Relaxed structures from a DFT study of CCHCCHO adsorbed on Mo(321)

They can include metastable forms and reference structures, such as a clean host or a free molecule. Learned potentials proposed many of the starting structures, and made any amorphous part.

A slab (C4H2Mo66O), relaxed in rev-vdW-DF2 with the first 30 atoms held:
73
Lattice="9.9571 0 0 -1.9914 11.1768 0 0 0 25" pbc="T T F"
Mo 0 0 6
Mo 7.966 1.863 6
Mo 5.974 3.726 6
Mo 3.983 5.588 6
Mo 1.991 7.451 6
Mo 0 9.314 6
Mo 2.987 0.532 6.841
Mo 0.996 2.395 6.841
Mo 8.961 4.258 6.841
Mo 6.97 6.121 6.841
Mo 4.978 7.983 6.841
Mo 2.987 9.846 6.841
Mo 5.974 1.065 7.683
Mo 3.983 2.927 7.683
Mo 1.991 4.79 7.683
Mo 0 6.653 7.683
Mo 7.966 8.516 7.683
Mo 5.974 10.379 7.683
Mo 8.961 1.597 8.525
Mo 6.97 3.46 8.525
Mo 4.978 5.322 8.525
Mo 2.987 7.185 8.525
Mo 0.996 9.048 8.525
Mo -0.996 10.911 8.525
Mo 3.983 0.266 9.366
Mo 1.991 2.129 9.366
Mo 0 3.992 9.366
Mo 7.966 5.854 9.366
Mo 5.974 7.717 9.366
Mo 3.983 9.58 9.366
Mo 6.979 0.79 10.219
Mo 4.998 2.659 10.219
Mo 3.004 4.513 10.223
Mo 1.021 6.382 10.213
Mo -0.98 8.256 10.22
Mo 6.977 10.114 10.189
Mo 0.011 1.319 11.027
Mo 8 3.17 11.067
Mo 6.016 5.034 11.078
Mo 4.025 6.885 11.068
Mo 2.039 8.765 11.066
Mo 0.029 10.633 11.07
Mo 5.023 0.005 11.903
Mo 3.01 1.837 11.91
Mo 1.009 3.715 11.889
Mo -0.965 5.56 11.914
Mo 7.015 7.448 11.911
Mo 5.011 9.3 11.908
Mo 7.995 0.531 12.776
Mo 6.013 2.424 12.794
Mo 3.984 4.22 12.775
Mo 2.034 6.079 12.788
Mo 0.069 7.922 12.759
Mo 7.98 9.875 12.751
Mo 0.957 1.152 13.534
Mo 8.956 2.948 13.487
Mo 6.928 4.806 13.491
Mo 4.976 6.65 13.489
Mo 2.993 8.535 13.473
Mo 0.934 10.308 13.53
Mo -0.014 5.282 14.239
Mo 8.009 7.288 14.228
Mo 5.891 9.052 14.229
Mo 3.934 10.89 14.236
Mo 3.982 1.553 14.287
Mo 1.95 3.473 14.341
C -0.822 9.177 14.434
C 1.866 0.224 15.297
C -0.189 9.971 15.467
O 2.773 2.394 15.917
C 2.757 1.028 16.103
H 0.288 9.482 16.331
H 3.178 0.699 17.061

A slab (C4H2Mo66O), relaxed in rev-vdW-DF2 with the first 30 atoms held:
73
Lattice="9.9571 0 0 -1.9914 11.1768 0 0 0 25" pbc="T T F"
Mo 0 0 6
Mo 7.966 1.863 6
Mo 5.974 3.726 6
Mo 3.983 5.588 6
Mo 1.991 7.451 6
Mo 0 9.314 6
Mo 2.987 0.532 6.841
Mo 0.996 2.395 6.841
Mo 8.961 4.258 6.841
Mo 6.97 6.121 6.841
Mo 4.978 7.983 6.841
Mo 2.987 9.846 6.841
Mo 5.974 1.065 7.683
Mo 3.983 2.927 7.683
Mo 1.991 4.79 7.683
Mo 0 6.653 7.683
Mo 7.966 8.516 7.683
Mo 5.974 10.379 7.683
Mo 8.961 1.597 8.525
Mo 6.97 3.46 8.525
Mo 4.978 5.322 8.525
Mo 2.987 7.185 8.525
Mo 0.996 9.048 8.525
Mo -0.996 10.911 8.525
Mo 3.983 0.266 9.366
Mo 1.991 2.129 9.366
Mo 0 3.992 9.366
Mo 7.966 5.854 9.366
Mo 5.974 7.717 9.366
Mo 3.983 9.58 9.366
Mo 6.985 0.782 10.223
Mo 5.001 2.659 10.214
Mo 3.005 4.535 10.236
Mo 1.006 6.382 10.193
Mo -0.982 8.244 10.222
Mo 6.986 10.104 10.218
Mo 2.008 8.772 11.016
Mo 0.04 1.303 11.073
Mo 8.008 3.154 11.066
Mo 6.021 5.034 11.065
Mo 4.019 6.91 11.091
Mo 0.039 10.63 11.054
Mo 3.027 1.858 11.917
Mo 1.043 3.711 11.905
Mo -0.953 5.569 11.901
Mo 7.013 7.429 11.887
Mo 5.005 9.285 11.934
Mo 2.996 11.165 11.883
Mo 0.009 7.994 12.746
Mo 7.954 0.489 12.783
Mo 6.022 2.357 12.779
Mo 4.086 4.249 12.81
Mo 1.995 6.139 12.764
Mo 8.006 9.862 12.791
Mo 0.941 1.062 13.49
Mo 8.967 2.915 13.491
Mo 6.995 4.795 13.473
Mo 2.901 8.588 13.526
Mo 0.981 10.428 13.477
Mo 5.016 6.647 13.578
Mo 3.976 1.56 14.23
Mo 2.009 3.507 14.24
Mo -0.095 5.304 14.228
Mo 7.943 7.187 14.224
Mo 6.031 8.988 14.261
Mo 3.972 10.93 14.334
C 3.122 5.318 14.433
C 2.815 6.558 15.124
C 3.874 7.555 15.204
H 1.962 6.598 15.829
C 3.702 8.804 15.84
O 4.757 9.71 15.874
H 2.925 8.992 16.593

A slab (C4H2Mo66O), relaxed in rev-vdW-DF2 with the first 30 atoms held:
73
Lattice="9.9571 0 0 -1.9914 11.1768 0 0 0 25" pbc="T T F"
Mo 0 0 6
Mo 7.966 1.863 6
Mo 5.974 3.726 6
Mo 3.983 5.588 6
Mo 1.991 7.451 6
Mo 0 9.314 6
Mo 2.987 0.532 6.841
Mo 0.996 2.395 6.841
Mo 8.961 4.258 6.841
Mo 6.97 6.121 6.841
Mo 4.978 7.983 6.841
Mo 2.987 9.846 6.841
Mo 5.974 1.065 7.683
Mo 3.983 2.927 7.683
Mo 1.991 4.79 7.683
Mo 0 6.653 7.683
Mo 7.966 8.516 7.683
Mo 5.974 10.379 7.683
Mo 8.961 1.597 8.525
Mo 6.97 3.46 8.525
Mo 4.978 5.322 8.525
Mo 2.987 7.185 8.525
Mo 0.996 9.048 8.525
Mo -0.996 10.911 8.525
Mo 3.983 0.266 9.366
Mo 1.991 2.129 9.366
Mo 0 3.992 9.366
Mo 7.966 5.854 9.366
Mo 5.974 7.717 9.366
Mo 3.983 9.58 9.366
Mo 6.983 0.79 10.219
Mo 4.995 2.657 10.215
Mo 3.001 4.508 10.22
Mo 1.02 6.386 10.211
Mo -0.975 8.262 10.223
Mo 6.981 10.11 10.192
Mo 0.017 1.318 11.022
Mo 8 3.177 11.065
Mo 6.013 5.03 11.077
Mo 4.022 6.883 11.068
Mo 2.038 8.767 11.074
Mo 0.033 10.635 11.081
Mo 3.021 1.841 11.931
Mo 1 3.725 11.875
Mo -0.963 5.571 11.906
Mo 7.018 7.437 11.907
Mo 5.021 9.293 11.91
Mo 3.038 11.163 11.898
Mo 7.981 9.863 12.746
Mo 8.003 0.525 12.757
Mo 6.01 2.405 12.787
Mo 3.974 4.219 12.784
Mo 2.035 6.079 12.786
Mo 0.08 7.922 12.763
Mo 0.952 1.192 13.528
Mo 8.934 2.984 13.473
Mo 6.91 4.8 13.498
Mo 4.974 6.646 13.493
Mo 3.003 8.533 13.484
Mo 0.943 10.347 13.595
Mo -0.013 5.282 14.236
Mo 8.011 7.252 14.224
Mo 5.913 9.036 14.228
Mo 3.953 10.897 14.227
Mo 4.054 1.566 14.261
Mo 1.982 3.467 14.36
C -0.828 9.133 14.425
C 1.791 0.163 15.226
C -0.314 9.951 15.497
C 1.727 1.413 15.891
O 2.812 2.295 15.894
H 0.064 9.512 16.433
H 1.014 1.595 16.703

A slab (C4H2Mo66O), relaxed in rev-vdW-DF2 with the first 30 atoms held:
73
Lattice="9.9571 0 0 -1.9914 11.1768 0 0 0 25" pbc="T T F"
Mo 0 0 6
Mo 7.966 1.863 6
Mo 5.974 3.726 6
Mo 3.983 5.588 6
Mo 1.991 7.451 6
Mo 0 9.314 6
Mo 2.987 0.532 6.841
Mo 0.996 2.395 6.841
Mo 8.961 4.258 6.841
Mo 6.97 6.121 6.841
Mo 4.978 7.983 6.841
Mo 2.987 9.846 6.841
Mo 5.974 1.065 7.683
Mo 3.983 2.927 7.683
Mo 1.991 4.79 7.683
Mo 0 6.653 7.683
Mo 7.966 8.516 7.683
Mo 5.974 10.379 7.683
Mo 8.961 1.597 8.525
Mo 6.97 3.46 8.525
Mo 4.978 5.322 8.525
Mo 2.987 7.185 8.525
Mo 0.996 9.048 8.525
Mo -0.996 10.911 8.525
Mo 3.983 0.266 9.366
Mo 1.991 2.129 9.366
Mo 0 3.992 9.366
Mo 7.966 5.854 9.366
Mo 5.974 7.717 9.366
Mo 3.983 9.58 9.366
Mo 6.986 0.804 10.216
Mo 4.999 2.653 10.22
Mo 3.007 4.516 10.21
Mo 1.02 6.375 10.205
Mo -0.995 8.251 10.194
Mo 6.977 10.098 10.209
Mo 0.029 1.296 11.075
Mo 7.998 3.172 11.076
Mo 6.019 5.029 11.071
Mo 4.029 6.913 11.074
Mo 2.03 8.763 11.073
Mo 0.022 10.629 11.065
Mo 3.022 1.834 11.914
Mo 1.023 3.703 11.917
Mo -0.963 5.567 11.897
Mo 6.976 7.46 11.907
Mo 5.008 9.334 11.87
Mo 3.027 11.145 11.909
Mo 0.006 7.978 12.634
Mo 7.954 0.532 12.774
Mo 5.974 2.386 12.777
Mo 4.017 4.238 12.77
Mo 2.079 6.067 12.77
Mo 7.949 9.847 12.877
Mo 0.936 1.139 13.496
Mo 8.903 2.949 13.501
Mo 6.984 4.813 13.507
Mo 5.013 6.698 13.466
Mo 0.891 10.428 13.536
Mo 2.937 8.5 13.56
Mo 3.936 1.567 14.231
Mo 1.944 3.421 14.223
Mo 3.949 10.846 14.231
Mo 0.015 5.491 14.259
Mo 7.962 7.172 14.306
C 1.295 7.293 14.352
Mo 5.937 9.103 14.362
C -0.476 8.983 14.638
C 0.175 7.727 15.225
C 8.235 9.585 15.2
O 7.349 8.6 15.79
H -1.637 10.468 15.849
H 0.261 7.672 16.324
